Relaxed crystal structures

La2Rh3Ge5 (Ibam), relaxed in r2SCAN:
{"group": "Ibam", "cell": {"a": 10.179, "b": 12.179, "c": 6.082}, "sites": [["La", "8j", 0.2318, 0.3679, 0], ["Rh", "4a", 0, 0, 0.25], ["Rh", "8j", 0.1084, 0.6399, 0], ["Ge", "4b", 0.5, 0, 0.25], ["Ge", "8g", 0, 0.2256, 0.25], ["Ge", "8j", 0.1556, 0.1014, 0]]}

La2Pt3Ge5 (Ibam), relaxed in r2SCAN:
{"group": "Ibam", "cell": {"a": 10.219, "b": 12.063, "c": 6.364}, "sites": [["La", "8j", 0.2326, 0.3701, 0], ["Pt", "4a", 0, 0, 0.25], ["Pt", "8j", 0.1099, 0.6364, 0], ["Ge", "4b", 0.5, 0, 0.25], ["Ge", "8g", 0, 0.2308, 0.25], ["Ge", "8j", 0.1497, 0.1079, 0]]}

La2Pd3Ge5 (Ibam), relaxed in r2SCAN:
{"group": "Ibam", "cell": {"a": 10.243, "b": 12.229, "c": 6.246}, "sites": [["La", "8j", 0.2335, 0.371, 0], ["Pd", "4a", 0, 0, 0.25], ["Pd", "8j", 0.1091, 0.6387, 0], ["Ge", "4b", 0.5, 0, 0.25], ["Ge", "8g", 0, 0.2272, 0.25], ["Ge", "8j", 0.1515, 0.1083, 0]]}

LaPtGe2 (Cmcm), relaxed in r2SCAN:
{"group": "Cmcm", "cell": {"a": 4.43, "b": 17.27, "c": 4.432}, "sites": [["La", "4c", 0, 0.1086, 0.25], ["Pt", "4c", 0, 0.3203, 0.25], ["Ge", "4c", 0, 0.4635, 0.25], ["Ge", "4c", 0, 0.7499, 0.25]]}

La3Pt2Ge5 (Cmcm), relaxed in r2SCAN:
{"group": "Cmcm", "cell": {"a": 4.456, "b": 46.141, "c": 4.366}, "sites": [["La", "4c", 0, 0.0405, 0.25], ["La", "4c", 0, 0.3524, 0.25], ["La", "4c", 0, 0.7231, 0.25], ["Pt", "4c", 0, 0.4325, 0.25], ["Pt", "4c", 0, 0.1201, 0.25], ["Ge", "4c", 0, 0.4861, 0.25], ["Ge", "4c", 0, 0.5944, 0.25], ["Ge", "4c", 0, 0.9066, 0.25], ["Ge", "4c", 0, 0.1737, 0.25], ["Ge", "4c", 0, 0.7935, 0.25]]}

La3Pt2Ge5 (Cmcm), relaxed in r2SCAN:
{"group": "Cmcm", "cell": {"a": 4.347, "b": 46.745, "c": 4.425}, "sites": [["La", "4c", 0, 0.0391, 0.25], ["La", "4c", 0, 0.8828, 0.25], ["La", "4c", 0, 0.1972, 0.25], ["Pt", "4c", 0, 0.4334, 0.25], ["Pt", "4c", 0, 0.2767, 0.25], ["Ge", "4c", 0, 0.486, 0.25], ["Ge", "4c", 0, 0.5905, 0.25], ["Ge", "4c", 0, 0.6441, 0.25], ["Ge", "4c", 0, 0.3298, 0.25], ["Ge", "4c", 0, 0.7497, 0.25]]}

Ce2Pt3Ge5 (Ibam), relaxed in r2SCAN:
{"group": "Ibam", "cell": {"a": 10.192, "b": 11.919, "c": 6.355}, "sites": [["Ce", "8j", 0.2306, 0.3692, 0], ["Pt", "4a", 0, 0, 0.25], ["Pt", "8j", 0.1093, 0.6377, 0], ["Ge", "4b", 0.5, 0, 0.25], ["Ge", "8g", 0, 0.2284, 0.25], ["Ge", "8j", 0.1521, 0.1063, 0]]}

Y3Pt2Ge5 (Cmcm), relaxed in r2SCAN:
{"group": "Cmcm", "cell": {"a": 4.046, "b": 46.128, "c": 4.358}, "sites": [["Y", "4c", 0, 0.0386, 0.25], ["Y", "4c", 0, 0.8851, 0.25], ["Y", "4c", 0, 0.1941, 0.25], ["Pt", "4c", 0, 0.4344, 0.25], ["Pt", "4c", 0, 0.2805, 0.25], ["Ge", "4c", 0, 0.4867, 0.25], ["Ge", "4c", 0, 0.589, 0.25], ["Ge", "4c", 0, 0.6421, 0.25], ["Ge", "4c", 0, 0.333, 0.25], ["Ge", "4c", 0, 0.7483, 0.25]]}

AcPtGe2 (Cmcm), relaxed in r2SCAN:
{"group": "Cmcm", "cell": {"a": 4.531, "b": 17.599, "c": 4.492}, "sites": [["Ac", "4c", 0, 0.109, 0.25], ["Pt", "4c", 0, 0.3194, 0.25], ["Ge", "4c", 0, 0.4624, 0.25], ["Ge", "4c", 0, 0.75, 0.25]]}
